Relaxed point defects in BiSnSe2I (Pnma)

Each is one defect in a periodic cell, named by the atoms that it adds and removes. Nearby atoms may have rearranged, and its site needn't be the most stable one. Unless it was free, the lattice is the bulk crystal's, which may come from another functional.

Bi in place of one I atom (Bi13I11Se24Sn12, charge -1, atomic moments summing to 0.7 μB), relaxed in r2SCAN+rVV10:
60
Lattice="10.3721 0 0 0 12.6423 0 0 0 14.7697" pbc="T T T"
Se 6.699 1.065 0.363
Se 6.75 5.323 0.362
Se 6.777 9.4 0.362
Bi 1.539 5.282 0.627
Bi 1.572 9.502 0.65
Bi 1.744 1.082 0.923
Se 0.036 3.138 1.747
Se 10.365 7.356 1.697
Sn 5.193 3.008 1.839
Sn 5.337 7.362 1.801
Se 0.068 11.586 1.765
Sn 5.279 11.74 1.986
I 3.114 5.237 3.349
I 3.13 9.549 3.375
Bi 3.329 1.047 3.522
I 8.381 1.036 4.061
I 8.404 5.251 4.071
I 8.407 9.468 4.08
Sn 0.155 3.115 5.479
Sn 0.136 7.338 5.462
Sn 0.139 11.564 5.486
Se 5.194 3.096 5.605
Se 5.216 7.346 5.62
Se 5.22 11.561 5.634
Bi 6.76 1.054 6.725
Bi 6.748 5.265 6.709
Bi 6.757 9.474 6.728
Se 1.51 5.246 7.016
Se 1.504 9.471 7.019
Se 1.491 1.041 7.055
Se 8.826 3.146 7.687
Se 8.837 7.347 7.675
Se 8.825 11.573 7.697
Bi 3.58 3.122 8.001
Bi 3.597 7.344 7.987
Bi 3.583 11.561 8.011
Se 5.132 1.056 9.092
Se 5.124 5.266 9.08
Se 5.124 9.488 9.092
Sn 10.2 5.272 9.216
Sn 10.202 9.476 9.218
Sn 10.182 1.057 9.279
I 1.949 3.133 10.637
I 1.934 7.361 10.645
I 1.939 11.589 10.649
I 7.222 7.367 11.363
I 7.091 3.172 11.47
I 7.138 11.572 11.476
Sn 5.028 1.03 12.93
Sn 5.096 5.289 12.95
Se 10.309 1.064 12.982
Se 10.337 5.235 13.023
Sn 5.096 9.496 12.994
Se 10.347 9.551 13.047
Bi 8.858 3.085 14.113
Bi 8.732 7.367 14.092
Bi 8.867 11.64 14.139
Se 3.634 3.177 14.36
Se 3.606 7.377 14.427
Se 3.693 11.559 14.471

Bi in place of one Se atom (Bi13I12Se23Sn12, charge -1), relaxed in r2SCAN+rVV10:
60
Lattice="10.3721 0 0 0 12.6423 0 0 0 14.7697" pbc="T T T"
Se 6.652 1.053 0.41
Se 6.608 5.366 0.362
Se 6.62 9.4 0.366
Bi 1.599 1.058 0.656
Bi 1.514 5.269 0.7
Bi 1.525 9.494 0.722
Se 0.017 3.109 1.767
Se 10.33 7.345 1.755
Sn 5.253 7.369 1.81
Se 0.035 11.586 1.794
Sn 5.321 3.174 1.897
Sn 5.32 11.568 1.899
I 3.4 1.049 3.406
I 3.079 5.233 3.407
I 3.07 9.505 3.43
I 8.424 1.044 4.084
I 8.425 5.262 4.093
I 8.434 9.47 4.098
Sn 0.173 11.555 5.448
Sn 0.178 3.162 5.454
Sn 0.194 7.357 5.482
Se 5.311 3.177 5.632
Se 5.261 7.353 5.641
Se 5.31 11.532 5.631
Bi 6.804 1.064 6.73
Bi 6.8 5.294 6.754
Bi 6.797 9.475 6.755
Se 1.604 1.06 6.944
Se 1.545 5.262 7.034
Se 1.54 9.486 7.034
Se 8.888 3.144 7.696
Se 8.911 7.372 7.72
Se 8.882 11.602 7.697
Bi 3.652 3.153 7.971
Bi 3.628 7.362 8.005
Bi 3.642 11.576 7.966
Se 5.167 1.069 9.085
Sn 10.281 1.061 9.115
Se 5.157 5.293 9.105
Se 5.156 9.501 9.098
Sn 10.252 5.289 9.241
Sn 10.245 9.492 9.234
I 2.078 3.23 10.637
I 2.077 11.519 10.638
I 1.955 7.379 10.658
I 7.124 7.374 11.449
I 7.037 3.176 11.519
I 7.061 11.578 11.525
Bi 0.156 1.065 12.735
Sn 4.973 5.291 12.948
Sn 4.993 1.06 12.984
Sn 4.985 9.476 12.951
Se 10.318 5.296 13.058
Se 10.326 9.503 13.073
Bi 8.823 3.123 14.139
Bi 8.75 7.369 14.127
Bi 8.826 11.61 14.152
Se 3.508 7.375 14.432
Se 3.625 3.173 14.488
Se 3.616 11.565 14.497

Sn in place of one I atom (Bi12I11Se24Sn13, charge +1), relaxed in r2SCAN+rVV10:
60
Lattice="10.3721 0 0 0 12.6423 0 0 0 14.7697" pbc="T T T"
Se 6.727 1.06 0.213
Se 6.799 5.254 0.341
Se 6.744 9.5 0.369
Bi 1.661 5.308 0.593
Bi 1.696 9.494 0.659
Bi 1.992 1.095 0.791
Sn 5.285 3.023 1.61
Se 0.128 7.357 1.745
Sn 5.316 11.609 1.659
Se 0.289 3.077 1.804
Sn 5.47 7.395 1.799
Se 0.308 11.627 1.826
I 3.297 9.478 3.299
I 3.162 5.256 3.412
Sn 2.547 2.391 3.803
I 8.368 5.222 4.017
I 8.362 1.02 4.078
I 8.33 9.458 4.053
Sn 0.022 7.3 5.475
Sn 0.009 11.524 5.538
Se 5.058 2.985 5.593
Se 5.107 11.573 5.619
Sn 10.359 3.119 5.651
Se 5.129 7.341 5.659
Bi 6.677 0.982 6.741
Bi 6.672 5.261 6.692
Bi 6.664 9.479 6.72
Se 1.442 9.416 7.043
Se 1.406 1.033 7.08
Se 1.442 5.223 7.053
Se 8.69 7.292 7.659
Se 8.729 11.537 7.739
Se 8.651 3.135 7.868
Bi 3.517 3.095 8.033
Bi 3.53 7.324 8.046
Bi 3.52 11.529 8.022
Se 5.075 1.024 9.123
Se 5.118 5.231 9.081
Se 5.083 9.48 9.122
Sn 10.115 5.248 9.243
Sn 10.105 1.047 9.306
Sn 10.178 9.441 9.256
I 1.848 11.535 10.643
I 1.861 3.132 10.651
I 1.905 7.359 10.694
I 7.288 7.372 11.429
I 7.283 3.153 11.504
I 7.229 11.555 11.546
Sn 5.141 1.038 12.687
Sn 5.156 9.459 12.824
Sn 5.185 5.333 12.869
Se 0.09 1.051 13.078
Se 0.019 5.268 13.074
Se 0.029 9.53 13.094
Bi 8.926 3.059 14.137
Se 3.67 3.193 14.208
Bi 8.868 7.355 14.167
Se 3.697 11.556 14.224
Bi 9.022 11.637 14.252
Se 3.733 7.346 14.41

Sn in place of one I atom (Bi12I11Se24Sn13, charge +3), loosely relaxed in r2SCAN+rVV10:
60
Lattice="10.3721 0 0 0 12.6423 0 0 0 14.7697" pbc="T T T"
Se 6.784 1.061 0.156
Se 6.718 5.118 0.423
Se 6.68 9.646 0.409
Bi 1.674 5.276 0.667
Bi 1.669 9.488 0.658
Bi 1.643 1.069 0.752
Sn 5.342 3.042 1.628
Sn 5.285 11.704 1.593
Se 0.09 3.184 1.785
Se 0.171 7.361 1.803
Se 0.105 11.522 1.794
Sn 5.305 7.366 1.936
I 3.279 5.228 3.316
I 3.292 9.512 3.309
I 8.269 9.465 4.027
I 8.325 1.052 4.086
I 8.291 5.266 4.053
Sn 3.484 1.039 4.546
Sn 10.329 3.254 5.317
Sn 10.324 11.467 5.355
Sn 0.043 7.361 5.489
Se 5.083 2.999 5.608
Se 5.153 7.336 5.634
Se 5.073 11.732 5.61
Se 1.645 1.029 6.71
Bi 6.747 9.366 6.742
Bi 6.779 1.062 6.832
Bi 6.728 5.373 6.776
Se 1.397 5.294 7.037
Se 1.42 9.468 7.037
Se 8.807 3.152 7.635
Se 8.611 7.401 7.674
Se 8.769 11.577 7.657
Bi 3.478 7.365 7.996
Bi 3.543 3.186 8.059
Bi 3.551 11.532 8.067
Sn 10.218 1.051 8.991
Se 5.058 1.085 9.141
Se 5.098 5.3 9.101
Se 5.113 9.454 9.089
Sn 10.223 5.221 9.319
Sn 10.217 9.538 9.315
I 1.802 3.182 10.626
I 1.865 7.379 10.641
I 1.814 11.58 10.629
I 7.316 3.139 11.427
I 7.276 11.597 11.446
I 7.159 7.377 11.578
Sn 5.148 1.072 12.684
Sn 5.109 5.272 12.919
Sn 5.094 9.508 12.885
Se 10.356 5.371 13.085
Se 10.35 9.431 13.083
Se 0.193 1.063 13.231
Bi 8.873 3.184 14.156
Bi 8.869 11.541 14.18
Se 3.58 11.65 14.244
Se 3.6 3.103 14.298
Bi 8.875 7.365 14.256
Se 3.753 7.364 14.426

Sn in place of one I atom (Bi12I11Se24Sn13, charge -1), relaxed in r2SCAN+rVV10:
60
Lattice="10.3721 0 0 0 12.6423 0 0 0 14.7697" pbc="T T T"
Se 6.756 1.132 0.25
Se 6.796 5.358 0.393
Se 6.86 9.406 0.357
Bi 1.615 5.313 0.694
Bi 1.622 9.574 0.669
Bi 1.834 1.104 1.056
Se 0.063 7.416 1.726
Sn 5.233 2.912 1.797
Se 0.098 3.149 1.785
Sn 5.446 7.378 1.775
Se 0.06 11.635 1.755
Sn 5.507 11.88 1.933
I 3.115 5.202 3.425
I 3.074 10.029 3.448
Sn 3.402 0.812 3.704
I 8.309 1.036 4.028
I 8.373 5.247 4.022
I 8.369 9.451 4.102
Sn 0.105 3.112 5.448
Sn 0.097 7.297 5.429
Sn 0.085 11.543 5.469
Se 5.11 2.987 5.554
Se 5.167 7.385 5.603
Se 5.238 11.533 5.663
Bi 6.667 5.245 6.644
Bi 6.733 1.031 6.741
Bi 6.732 9.445 6.786
Se 1.449 1.036 7.039
Se 1.465 5.217 7.005
Se 1.457 9.446 6.995
Se 8.775 3.157 7.649
Se 8.799 7.27 7.644
Se 8.802 11.563 7.712
Bi 3.525 3.095 7.977
Bi 3.549 7.318 7.97
Bi 3.539 11.544 7.998
Se 5.108 5.244 9.041
Se 5.08 1.044 9.093
Se 5.051 9.463 9.115
Sn 10.141 5.242 9.206
Sn 10.158 9.438 9.194
Sn 10.137 1.058 9.257
I 1.948 3.121 10.62
I 1.885 7.348 10.618
I 1.874 11.569 10.609
I 7.296 7.382 11.359
I 7.095 3.203 11.488
I 7.122 11.6 11.467
Sn 5.01 1.053 12.846
Se 0.023 1.092 12.989
Sn 5.128 5.315 12.977
Sn 5.145 9.529 13.018
Se 0.078 5.259 13.054
Se 0.046 9.573 13.063
Bi 8.977 3.116 14.113
Bi 8.812 7.385 14.1
Bi 8.936 11.678 14.113
Se 3.651 3.202 14.351
Se 3.64 7.41 14.473
Se 3.79 11.6 14.497

Sn in place of one I atom (Bi12I11Se24Sn13, charge -3), loosely relaxed in r2SCAN+rVV10:
60
Lattice="10.3721 0 0 0 12.6423 0 0 0 14.7697" pbc="T T T"
Se 6.814 9.371 0.336
Se 6.704 1.058 0.404
Se 6.795 5.364 0.353
Bi 1.477 5.25 0.575
Bi 1.491 9.51 0.591
Bi 1.821 1.072 1.1
Se 10.294 7.342 1.623
Se 0.001 11.557 1.741
Se 10.364 3.156 1.75
Sn 5.38 7.371 1.794
Sn 4.957 2.987 2.096
Sn 4.958 11.786 2.178
I 3.069 5.327 3.357
I 3.079 9.447 3.371
Sn 3.225 1.09 3.626
I 8.432 1.052 4.05
I 8.439 5.275 4.104
I 8.44 9.469 4.088
Sn 0.304 3.04 5.412
Sn 0.174 7.348 5.407
Sn 0.228 11.613 5.456
Se 5.225 3.153 5.595
Se 5.265 7.344 5.627
Se 5.236 11.548 5.601
Bi 6.766 1.072 6.703
Bi 6.79 5.246 6.742
Bi 6.774 9.492 6.734
Se 1.528 5.234 6.992
Se 1.521 9.504 7.005
Se 1.446 1.05 7.128
Se 8.862 3.136 7.658
Se 8.933 7.37 7.653
Se 8.836 11.606 7.675
Bi 3.588 3.144 8.005
Bi 3.608 7.347 7.962
Bi 3.594 11.572 7.989
Se 5.152 1.071 9.078
Se 5.103 5.283 9.108
Se 5.11 9.499 9.095
Sn 10.191 5.282 9.199
Sn 10.196 9.49 9.214
Sn 10.09 1.07 9.323
I 1.959 3.134 10.642
I 1.921 7.385 10.621
I 1.967 11.617 10.63
I 7.431 7.395 11.145
I 7.107 3.177 11.41
I 7.127 11.583 11.422
Sn 5.053 1.051 13.024
Se 10.304 1.071 12.994
Se 10.345 5.191 12.978
Sn 5.09 5.28 13.034
Sn 5.082 9.493 13.046
Se 10.343 9.585 13.004
Bi 8.685 7.353 13.986
Bi 8.81 3.044 14.122
Bi 8.813 11.682 14.127
Se 3.651 3.232 14.361
Se 3.661 11.52 14.428
Se 3.608 7.382 14.453

Sn in place of one I atom (Bi12I11Se24Sn13, charge +2, atomic moments summing to 0.5 μB), relaxed in r2SCAN+rVV10:
60
Lattice="10.3721 0 0 0 12.6423 0 0 0 14.7697" pbc="T T T"
Se 6.749 1.07 0.21
Se 6.768 5.167 0.335
Se 6.706 9.543 0.364
Bi 1.654 5.289 0.598
Bi 1.7 9.472 0.63
Bi 1.754 1.068 0.719
Sn 5.341 3.031 1.591
Se 0.141 7.364 1.746
Sn 5.321 11.606 1.67
Se 0.184 3.134 1.789
Sn 5.432 7.405 1.817
Se 0.211 11.527 1.808
I 3.308 9.463 3.273
I 3.079 5.315 3.47
Sn 2.912 2.418 3.929
I 8.368 5.222 4.035
I 8.385 1.018 4.053
I 8.326 9.464 4.06
Sn 0.02 7.299 5.519
Sn 0.011 11.509 5.509
Se 5.08 2.996 5.585
Sn 0.036 3.132 5.581
Se 5.102 11.563 5.603
Se 5.133 7.38 5.651
Bi 6.701 0.938 6.712
Bi 6.712 5.359 6.709
Bi 6.675 9.488 6.728
Se 1.444 1.026 7.05
Se 1.445 5.226 7.07
Se 1.431 9.414 7.065
Se 8.666 7.286 7.688
Se 8.738 11.569 7.718
Se 8.706 3.133 7.765
Bi 3.515 11.536 8.016
Bi 3.534 3.092 8.061
Bi 3.534 7.333 8.054
Se 5.106 1.009 9.107
Se 5.132 5.236 9.084
Se 5.084 9.492 9.12
Sn 10.114 1.064 9.228
Sn 10.126 5.211 9.249
Sn 10.234 9.474 9.316
I 1.88 3.144 10.68
I 1.895 7.375 10.699
I 1.839 11.524 10.66
I 7.319 3.113 11.469
I 7.209 7.375 11.497
I 7.249 11.572 11.533
Sn 5.129 1.045 12.687
Sn 5.154 5.287 12.834
Sn 5.11 9.48 12.79
Se 0.014 5.312 13.062
Se 10.358 9.481 13.066
Se 0.177 1.027 13.172
Bi 8.906 3.125 14.166
Bi 8.874 7.352 14.192
Bi 8.947 11.557 14.238
Se 3.627 3.134 14.254
Se 3.663 11.602 14.255
Se 3.761 7.332 14.388

Sn in place of one I atom (Bi12I11Se24Sn13, charge -2, atomic moments summing to 0.5 μB), relaxed in r2SCAN+rVV10:
60
Lattice="10.3721 0 0 0 12.6423 0 0 0 14.7697" pbc="T T T"
Se 6.691 1.068 0.356
Se 6.778 5.353 0.353
Se 6.796 9.383 0.353
Bi 1.518 5.279 0.619
Bi 1.543 9.512 0.631
Bi 1.781 1.093 1.044
Se 10.332 7.359 1.673
Se 0.015 3.152 1.757
Sn 5.367 7.367 1.796
Se 0.045 11.586 1.761
Sn 5.098 2.905 1.935
Sn 5.161 11.844 2.022
I 3.074 5.246 3.376
I 3.091 9.531 3.381
Sn 3.292 1.048 3.602
I 8.392 1.052 4.045
I 8.421 5.267 4.08
I 8.427 9.469 4.081
Sn 0.159 7.344 5.429
Sn 0.202 3.095 5.469
Sn 0.17 11.59 5.485
Se 5.21 3.124 5.587
Se 5.231 7.351 5.616
Se 5.225 11.551 5.608
Bi 6.751 1.059 6.708
Bi 6.754 5.258 6.715
Bi 6.759 9.486 6.733
Se 1.513 5.243 7.015
Se 1.507 9.491 7.016
Se 1.458 1.053 7.105
Se 8.83 3.149 7.68
Se 8.886 7.357 7.665
Se 8.824 11.59 7.697
Bi 3.585 3.133 7.998
Bi 3.603 7.346 7.975
Bi 3.588 11.566 7.996
Se 5.14 1.064 9.085
Se 5.113 5.278 9.097
Se 5.11 9.494 9.102
Sn 10.187 5.282 9.211
Sn 10.196 9.477 9.22
Sn 10.129 1.072 9.312
I 1.958 3.136 10.643
I 1.923 7.374 10.634
I 1.949 11.608 10.631
I 7.319 7.385 11.255
I 7.077 3.182 11.443
I 7.107 11.58 11.46
Sn 5.004 1.053 12.945
Se 10.304 1.068 12.972
Se 10.357 5.212 13.001
Sn 5.096 5.29 12.992
Sn 5.096 9.499 13.019
Se 10.354 9.585 13.024
Bi 8.708 7.364 14.043
Bi 8.858 3.075 14.106
Bi 8.86 11.661 14.128
Se 3.643 3.212 14.358
Se 3.605 7.38 14.449
Se 3.675 11.548 14.432

Sn in place of one Se atom (Bi12I12Se23Sn13, charge -2), relaxed in r2SCAN+rVV10:
60
Lattice="10.3721 0 0 0 12.6423 0 0 0 14.7697" pbc="T T T"
Se 6.574 9.387 0.342
Se 6.569 1.05 0.441
Se 6.562 5.4 0.354
Bi 1.552 1.061 0.494
Bi 1.435 5.264 0.686
Bi 1.449 9.508 0.724
Se 10.355 3.063 1.707
Se 10.249 7.34 1.725
Sn 5.204 7.38 1.772
Se 0.007 11.627 1.751
Sn 5.268 3.181 1.899
Sn 5.268 11.568 1.881
I 3.402 1.052 3.378
I 2.991 5.22 3.43
I 2.956 9.508 3.479
I 8.481 1.045 4.11
I 8.513 5.252 4.112
I 8.523 9.475 4.128
Sn 0.275 7.357 5.448
Sn 0.24 11.585 5.53
Sn 0.24 3.127 5.551
Se 5.374 3.157 5.627
Se 5.327 7.353 5.631
Se 5.374 11.542 5.616
Bi 6.883 1.058 6.744
Bi 6.873 5.267 6.75
Bi 6.867 9.495 6.757
Se 1.654 1.056 7.028
Se 1.595 5.256 7.049
Se 1.576 9.483 7.06
Se 8.973 7.365 7.705
Se 8.916 3.152 7.777
Se 8.921 11.591 7.771
Bi 3.68 11.59 7.939
Bi 3.686 3.135 7.952
Bi 3.709 7.366 7.983
Se 5.203 1.062 9.071
Se 5.202 5.284 9.08
Se 5.205 9.51 9.081
Sn 10.287 5.309 9.234
Sn 10.267 9.461 9.237
Sn 0.006 1.054 9.417
I 2.12 3.183 10.636
I 2.114 11.563 10.632
I 2.033 7.387 10.668
I 7.129 7.377 11.396
I 6.942 3.175 11.519
I 6.975 11.569 11.536
Sn 0.035 1.078 12.682
Sn 4.922 9.455 12.948
Sn 4.924 1.059 13
Sn 4.914 5.308 12.953
Se 10.277 5.291 13.03
Se 10.291 9.526 13.052
Bi 8.781 3.091 14.083
Bi 8.707 7.381 14.075
Bi 8.793 11.663 14.105
Se 3.426 7.374 14.429
Se 3.59 3.207 14.473
Se 3.572 11.524 14.471

Sn in place of one Se atom (Bi12I12Se23Sn13, charge -1, atomic moments summing to 0.6 μB), relaxed in r2SCAN+rVV10:
60
Lattice="10.3721 0 0 0 12.6423 0 0 0 14.7697" pbc="T T T"
Se 6.601 1.037 0.425
Se 6.558 5.359 0.381
Se 6.584 9.43 0.367
Bi 1.418 1.075 0.48
Bi 1.497 5.284 0.685
Bi 1.508 9.474 0.732
Se 10.359 3.108 1.741
Se 10.295 7.331 1.753
Sn 5.209 7.38 1.803
Se 0.033 11.624 1.779
Sn 5.238 3.134 1.878
Sn 5.231 11.596 1.873
I 3.258 1.048 3.31
I 3.05 5.24 3.401
I 2.996 9.494 3.47
I 8.482 1.052 4.107
I 8.492 5.253 4.114
I 8.518 9.484 4.112
Sn 0.244 3.138 5.509
Sn 0.262 7.357 5.476
Sn 0.257 11.569 5.491
Se 5.327 3.146 5.635
Se 5.315 7.351 5.629
Se 5.331 11.554 5.629
Bi 6.859 1.058 6.738
Bi 6.849 5.27 6.744
Bi 6.848 9.49 6.742
Se 1.685 1.056 6.971
Se 1.614 5.256 7.045
Se 1.595 9.487 7.059
Se 8.929 3.156 7.737
Se 8.954 7.367 7.713
Se 8.933 11.587 7.726
Bi 3.7 3.135 7.999
Bi 3.708 7.362 8.006
Bi 3.697 11.583 7.991
Se 5.227 1.062 9.104
Se 5.215 5.286 9.104
Se 5.225 9.505 9.101
Sn 10.357 1.054 9.212
Sn 10.302 5.302 9.227
Sn 10.283 9.471 9.232
I 2.09 3.165 10.695
I 2.041 7.384 10.678
I 2.093 11.574 10.686
I 6.967 3.198 11.542
I 7.104 7.383 11.464
I 7.022 11.564 11.55
Sn 10.249 1.069 12.534
Sn 4.937 5.287 12.949
Sn 4.948 9.495 12.946
Sn 4.96 1.048 12.993
Se 10.281 5.327 13.036
Se 10.308 9.475 13.071
Bi 8.825 3.173 14.117
Bi 8.693 7.376 14.137
Bi 8.844 11.569 14.163
Se 3.466 7.393 14.432
Se 3.566 3.173 14.456
Se 3.541 11.552 14.46

Sn in place of one Bi atom (Bi11I12Se24Sn13, charge +1), relaxed in r2SCAN+rVV10:
60
Lattice="10.3721 0 0 0 12.6423 0 0 0 14.7697" pbc="T T T"
Se 6.709 1.058 0.294
Se 6.665 5.185 0.367
Se 6.642 9.568 0.365
Sn 1.623 1.044 0.645
Bi 1.605 5.272 0.609
Bi 1.604 9.49 0.621
Se 0.156 3.03 1.703
Se 0.159 11.679 1.727
Se 0.082 7.353 1.759
Sn 5.277 3.104 1.85
Sn 5.299 7.362 1.916
Sn 5.251 11.643 1.867
I 3.072 1.066 3.251
I 3.231 5.279 3.277
I 3.242 9.47 3.288
I 8.428 5.221 4.022
I 8.434 9.523 4.018
I 8.396 1.052 4.081
Sn 0.137 3.134 5.533
Sn 0.13 7.359 5.523
Sn 0.138 11.589 5.523
Se 5.204 3.114 5.642
Se 5.23 7.354 5.628
Se 5.211 11.599 5.636
Bi 6.769 1.066 6.737
Bi 6.771 5.271 6.698
Bi 6.772 9.502 6.69
Se 1.549 5.276 7.026
Se 1.546 9.474 7.022
Se 1.539 1.054 7.058
Se 8.848 3.161 7.734
Se 8.814 7.373 7.706
Se 8.848 11.582 7.726
Bi 3.62 3.147 8.032
Bi 3.626 7.364 8.018
Bi 3.619 11.576 8.023
Se 5.157 1.068 9.119
Se 5.185 5.283 9.086
Se 5.191 9.509 9.08
Sn 10.261 5.287 9.221
Sn 10.259 9.495 9.218
Sn 10.246 1.061 9.253
I 1.962 3.178 10.692
I 2.019 7.383 10.688
I 1.977 11.558 10.685
I 7.187 3.165 11.482
I 7.207 11.592 11.482
I 6.955 7.393 11.592
Sn 5.102 1.062 12.807
Sn 5.048 5.246 12.925
Sn 5.065 9.508 12.908
Se 10.276 5.328 13.049
Se 10.285 9.457 13.054
Se 0.116 1.047 13.166
Bi 8.819 3.13 14.171
Bi 8.788 7.362 14.23
Bi 8.816 11.581 14.18
Se 3.678 7.378 14.421
Se 3.496 2.985 14.46
Se 3.475 11.783 14.477

Sn in place of one Bi atom (Bi23I24Se48Sn25, charge -1), relaxed in r2SCAN+rVV10:
120
Lattice="-10.3721 -12.6423 0 10.3721 -12.6423 0 -10.3721 0 14.7697" pbc="T T T"
Se -3.643 -20.011 0.34
Se -3.614 -15.831 0.343
Se 6.731 -15.813 0.339
Se -3.653 -11.591 0.338
Se 6.727 -11.591 0.346
Se -3.613 -7.349 0.342
Bi 1.587 -15.82 0.642
Sn -8.78 -11.582 0.612
Bi 1.588 -11.585 0.628
Bi 1.586 -7.351 0.639
Bi 1.558 -20.059 0.654
Bi 1.559 -3.112 0.651
Se 0.026 -22.129 1.732
Se 0.035 -17.918 1.728
Se -10.342 -13.693 1.729
Se 0.048 -13.698 1.724
Se 0.046 -9.484 1.722
Se 0.034 -5.264 1.723
Sn -5.04 -17.932 1.842
Sn 5.333 -13.714 1.835
Sn 5.331 -9.483 1.836
Sn -5.039 -5.263 1.842
Sn -5.065 -13.699 1.875
Sn -5.067 -9.497 1.875
I -7.161 -15.788 3.32
I 3.216 -15.805 3.316
I -7.097 -11.592 3.297
I 3.228 -11.591 3.302
I -7.165 -7.386 3.319
I 3.215 -7.372 3.317
I -1.971 -20.009 4.086
I -1.96 -15.804 4.085
I -12.326 -11.587 4.07
I -1.974 -11.59 4.074
I -1.964 -7.37 4.083
I -1.963 -3.164 4.089
Sn 0.136 -17.918 5.508
Sn -10.237 -13.707 5.5
Sn 0.132 -13.702 5.519
Sn -10.237 -9.485 5.499
Sn 0.132 -9.493 5.521
Sn 0.135 -5.279 5.509
Se -5.139 -17.916 5.648
Se -5.133 -13.706 5.643
Se -5.136 -9.478 5.647
Se -5.141 -5.269 5.649
Se -5.136 -22.124 5.651
Se 5.236 -13.701 5.651
Bi -13.972 -11.583 6.744
Bi -3.607 -11.584 6.748
Bi -3.603 -20.009 6.752
Bi -3.605 -15.799 6.751
Bi -3.606 -7.369 6.753
Bi -3.604 -3.159 6.752
Se -8.845 -20.023 7.044
Se -8.844 -15.805 7.037
Se 1.527 -15.8 7.045
Se -8.841 -11.588 7.028
Se 1.529 -11.59 7.048
Se -8.844 -7.377 7.039
Se -1.517 -17.91 7.719
Se -11.894 -13.694 7.712
Se -1.53 -13.696 7.726
Se -11.894 -9.481 7.71
Se -1.531 -9.48 7.727
Se -1.519 -5.262 7.72
Bi -6.762 -22.127 8.017
Bi -6.766 -17.917 8.013
Bi -6.767 -13.704 8.007
Bi 3.61 -13.702 8.016
Bi -6.768 -9.483 8.012
Bi -6.767 -5.27 8.014
Se -5.231 -20.01 9.119
Se -5.234 -15.803 9.114
Se -15.591 -11.586 9.109
Se -5.237 -11.587 9.111
Se -5.236 -7.365 9.117
Se -5.232 -3.16 9.121
Sn -10.504 -15.793 9.247
Sn -10.501 -11.581 9.239
Sn -10.507 -7.366 9.249
Sn -10.507 -20.003 9.254
Sn -0.134 -15.798 9.255
Sn -0.128 -11.582 9.269
I -8.406 -22.131 10.682
I -8.409 -17.913 10.684
I -8.398 -13.691 10.681
I 1.974 -13.689 10.685
I -8.406 -9.487 10.681
I -8.412 -5.273 10.684
I -13.51 -17.951 11.419
I -3.138 -17.87 11.414
I -13.563 -13.704 11.44
I -13.574 -9.478 11.446
I -3.233 -13.693 11.473
I -3.23 -9.488 11.479
Sn -5.307 -20.014 12.93
Sn -15.678 -15.79 12.93
Sn -5.294 -15.813 12.901
Sn -15.705 -11.582 12.919
Sn -5.286 -11.582 12.892
Sn -5.294 -7.35 12.901
Se -10.389 -20.043 13.032
Se -10.393 -15.808 13.038
Se -10.409 -11.588 13.035
Se -0.064 -11.587 12.978
Se -10.396 -7.369 13.035
Se -10.388 -3.13 13.029
Bi -11.898 -22.167 14.135
Bi -11.941 -17.93 14.113
Bi -11.945 -13.713 14.125
Bi -1.527 -13.661 14.132
Bi -11.945 -9.475 14.124
Bi -11.941 -5.255 14.109
Se -6.715 -17.907 14.431
Se -17.043 -13.737 14.398
Se -6.708 -13.707 14.415
Se -6.708 -9.472 14.415
Se -17.042 -9.44 14.397
Se -6.714 -5.268 14.429
